Relaxed crystal structures

Na6PbO5 (I4mm), relaxed in HSE06:
{"group": "I4mm", "cell": {"a": 7.703, "c": 5.536}, "sites": [["Na", "4b", 0, 0.5, 0], ["Na", "8c", 0.1984, 0.1984, 0.1002], ["Pb", "2a", 0, 0, 0.6592], ["O", "2a", 0, 0, 0.2808], ["O", "8d", 0.2708, 0, 0.7607]]}

PbPtO2 (Imma), relaxed in HSE06:
{"group": "Imma", "cell": {"a": 9.539, "b": 5.39, "c": 4.789}, "sites": [["Pt", "4c", 0.25, 0.25, 0.25], ["Pb", "4e", 0, 0.25, 0.7695], ["O", "8f", 0.3483, 0, 0]]}

PbSn5O6 (P4mm), relaxed in HSE06:
{"group": "P4mm", "cell": {"a": 3.824, "c": 15.429}, "sites": [["O", "2c", 0.5, 0, 0], ["O", "2c", 0.5, 0, 0.3221], ["O", "2c", 0.5, 0, 0.6453], ["Sn", "1a", 0, 0, 0.0758], ["Sn", "1a", 0, 0, 0.3977], ["Pb", "1a", 0, 0, 0.7275], ["Sn", "1b", 0.5, 0.5, 0.928], ["Sn", "1b", 0.5, 0.5, 0.2502], ["Sn", "1b", 0.5, 0.5, 0.5737]]}

Ba2PbTeO6 (C2/m), relaxed in HSE06:
{"group": "I2/m", "cell": {"a": 6.187, "b": 6.067, "c": 8.628, "beta": 91.17}, "sites": [["Ba", "4i", 0.507, 0, 0.2467], ["Pb", "2a", 0, 0, 0], ["Te", "2c", 0, 0, 0.5], ["O", "4i", 0.074, 0, 0.2831], ["O", "8j", 0.2849, 0.2752, 0.9582]]}

Ba2PbPoO6 (C2/m), relaxed in HSE06:
{"group": "I2/m", "cell": {"a": 6.146, "b": 6.111, "c": 8.614, "beta": 89.91}, "sites": [["Ba", "4i", 0.5064, 0, 0.2504], ["Pb", "2a", 0, 0, 0], ["Po", "2c", 0, 0, 0.5], ["O", "4i", 0.0684, 0, 0.248], ["O", "8j", 0.2478, 0.2486, 0.9626]]}

Pb2MgTeO6 (R-3), relaxed in HSE06:
{"group": "R-3", "cell": {"a": 5.662, "c": 13.761}, "sites": [["Mg", "3a", 0, 0, 0], ["Te", "3b", 0, 0, 0.5], ["Pb", "6c", 0, 0, 0.2518], ["O", "18f", 0.2114, 0.3504, 0.0861]]}

Ra2PbPoO6 (C2/m), relaxed in HSE06:
{"group": "I2/m", "cell": {"a": 6.193, "b": 6.175, "c": 8.725, "beta": 89.98}, "sites": [["Ra", "4i", 0.5011, 0, 0.2502], ["Pb", "2a", 0, 0, 0], ["Po", "2c", 0, 0, 0.5], ["O", "4i", 0.0366, 0, 0.2486], ["O", "8j", 0.2483, 0.2487, 0.9811]]}

Pb2Bi2O4Te (I4/mmm), relaxed in HSE06:
{"group": "I4/mmm", "cell": {"a": 3.974, "c": 24.005}, "sites": [["Te", "2a", 0, 0, 0], ["Bi", "4e", 0, 0, 0.4184], ["Pb", "4e", 0, 0, 0.1817], ["O", "8g", 0, 0.5, 0.1328]]}

Pb2Bi2O4Te (I4/mmm), relaxed in r2SCAN:
{"group": "I4/mmm", "cell": {"a": 3.99, "c": 23.401}, "sites": [["Te", "2a", 0, 0, 0], ["Bi", "4e", 0, 0, 0.416], ["Pb", "4e", 0, 0, 0.187], ["O", "8g", 0, 0.5, 0.1367]]}
